Relaxed structures: P63/mmc Re(10-10) on Fm-3m BaO(100)

6 cells of Re(10-10) on 5 of BaO(100), with [1-210] along [001]; the film is strained by +3.4% and +0.3% in the plane and −0.8% along its normal. The learned potential PET-MAD placed the film on the substrate, for up to three pairs of terminations. DFT then relaxed up to 6 Å on each side of the interface, with the rest of the substrate held and the rest of the film rigid, and the same atoms of each slab alone.

The strained slab of P63/mmc Re(10-10) alone (Re60), relaxed in r2SCAN+rVV10:
60
Lattice="3.9007 3.9007 0 -11.702 7.8013 0 0 0 23.04" pbc="T T F"
Re -2.564 2.618 6.553
Re -0.614 4.568 6.553
Re -5.814 5.868 6.553
Re -3.864 7.819 6.553
Re -9.065 9.119 6.553
Re -7.114 11.069 6.553
Re 0.039 1.97 7.192
Re 1.99 3.92 7.192
Re -3.211 5.221 7.192
Re -8.412 6.521 7.192
Re -1.261 7.171 7.192
Re -6.462 8.471 7.192
Re -1.585 3.596 8.773
Re -6.786 4.896 8.773
Re 0.365 5.546 8.773
Re -4.836 6.846 8.773
Re -10.037 8.146 8.773
Re -8.087 10.097 8.773
Re -0.936 0.995 9.523
Re 1.014 2.945 9.523
Re -4.187 4.245 9.523
Re -2.236 6.196 9.523
Re -7.437 7.496 9.523
Re -5.487 9.446 9.523
Re -2.562 2.62 11.136
Re -0.612 4.57 11.136
Re -5.813 5.87 11.136
Re -3.862 7.821 11.136
Re -9.063 9.121 11.136
Re -7.113 11.071 11.136
Re 0.039 1.968 11.901
Re 1.99 3.918 11.901
Re -3.211 5.218 11.901
Re -8.412 6.518 11.901
Re -1.261 7.168 11.901
Re -6.462 8.469 11.901
Re -1.586 3.596 13.498
Re -6.787 4.896 13.498
Re 0.364 5.546 13.498
Re -4.837 6.846 13.498
Re -10.038 8.146 13.498
Re -8.088 10.097 13.498
Re -0.932 0.996 14.285
Re 1.018 2.946 14.285
Re -4.183 4.246 14.285
Re -2.233 6.196 14.285
Re -7.433 7.497 14.285
Re -5.483 9.447 14.285
Re -2.558 2.623 15.861
Re -0.608 4.574 15.861
Re -5.809 5.874 15.861
Re -3.859 7.824 15.861
Re -9.059 9.124 15.861
Re -7.109 11.075 15.861
Re 0.034 1.969 16.472
Re 1.984 3.92 16.472
Re -3.216 5.22 16.472
Re -8.417 6.52 16.472
Re -1.266 7.17 16.472
Re -6.467 8.47 16.472
